Relaxed structures: P63/mmc Ti(0001) on P-31c Ti6O(0001)

3 cells of Ti(0001) on 1 of Ti6O(0001), with [01-10] along [11-20]; the film is strained by +0.4% and +0.4% in the plane and −0.2% along its normal. The learned potential PET-MAD placed the film on the substrate, for up to three pairs of terminations. DFT then relaxed up to 6 Å on each side of the interface, with the rest of the substrate held and the rest of the film rigid, and the same atoms of each slab alone.

The interface (O3Ti33), relaxed in r2SCAN+rVV10:
36
Lattice="5.0972 0 0 -2.5486 4.4143 0 0 0 38.4" pbc="T T F"
O 2.544 1.468 7.149
Ti 3.371 0.051 8.156
Ti 0.902 1.464 8.154
Ti 3.365 2.892 8.158
Ti -0.845 1.482 10.384
Ti 1.679 2.94 10.381
Ti -0.842 4.396 10.383
O -0.001 2.943 11.597
Ti 0.835 1.484 12.834
Ti -1.681 2.949 12.834
Ti 0.846 4.395 12.834
Ti 1.709 0.022 15.082
Ti 4.234 1.468 15.083
Ti 1.718 2.931 15.082
O 2.554 1.472 16.308
Ti 3.398 0.013 17.529
Ti 0.869 1.473 17.53
Ti 3.396 2.931 17.531
Ti 1.708 0.004 19.802
Ti -0.832 1.478 19.804
Ti 1.706 2.959 19.802
Ti 3.406 0 22.126
Ti 0.855 1.472 22.126
Ti -1.694 2.941 22.124
Ti 1.711 0.007 24.419
Ti -0.836 1.481 24.418
Ti 1.714 2.95 24.418
Ti 3.407 0 26.701
Ti 0.859 1.472 26.701
Ti -1.69 2.943 26.701
Ti -0.841 1.467 29.052
Ti 1.707 2.939 29.052
Ti -0.841 4.41 29.052
Ti 0.855 1.466 31.219
Ti -1.694 2.938 31.219
Ti 0.855 4.409 31.219

The strained slab of P63/mmc Ti(0001) alone (Ti15), relaxed in r2SCAN+rVV10:
15
Lattice="5.0972 0 0 -2.5486 4.4143 0 0 0 22.4" pbc="T T F"
Ti 3.418 0.007 6.715
Ti 0.87 1.479 6.703
Ti -1.679 2.951 6.707
Ti 1.714 0.008 8.854
Ti -0.826 1.482 8.852
Ti 1.72 2.945 8.854
Ti 3.419 0.005 11.202
Ti 0.87 1.477 11.202
Ti -1.678 2.948 11.202
Ti 1.719 0.001 13.553
Ti -0.83 1.472 13.553
Ti 1.719 2.944 13.553
Ti 3.415 0 15.72
Ti 0.867 1.471 15.72
Ti -1.682 2.943 15.72

The interface (O3Ti33), relaxed in r2SCAN+rVV10:
36
Lattice="5.0972 0 0 -2.5486 4.4143 0 0 0 38.4" pbc="T T F"
Ti 0.836 1.463 7.632
Ti -1.696 2.943 7.632
Ti 0.849 4.397 7.631
Ti 1.709 0.014 9.826
Ti 4.223 1.467 9.823
Ti 1.707 2.921 9.826
O 2.548 1.472 11.035
Ti 3.394 0.019 12.27
Ti 0.868 1.465 12.27
Ti 3.383 2.93 12.27
Ti -0.835 1.484 14.515
Ti 1.681 2.949 14.515
Ti -0.846 4.395 14.515
O -0.001 2.943 15.745
Ti 0.835 1.489 16.974
Ti -1.678 2.953 16.975
Ti 0.848 4.392 16.974
Ti 1.709 0.027 19.218
Ti 4.233 1.471 19.218
Ti 1.72 2.934 19.221
O 2.554 1.475 20.444
Ti 3.398 0.016 21.668
Ti 0.87 1.474 21.67
Ti 3.396 2.934 21.67
Ti 1.706 0.004 23.937
Ti -0.834 1.478 23.939
Ti 1.704 2.959 23.938
Ti 3.405 0.006 26.239
Ti 0.856 1.478 26.239
Ti -1.692 2.949 26.239
Ti 1.705 0.002 28.59
Ti -0.843 1.473 28.59
Ti 1.705 2.945 28.59
Ti 3.402 0.001 30.756
Ti 0.853 1.472 30.756
Ti -1.696 2.944 30.756
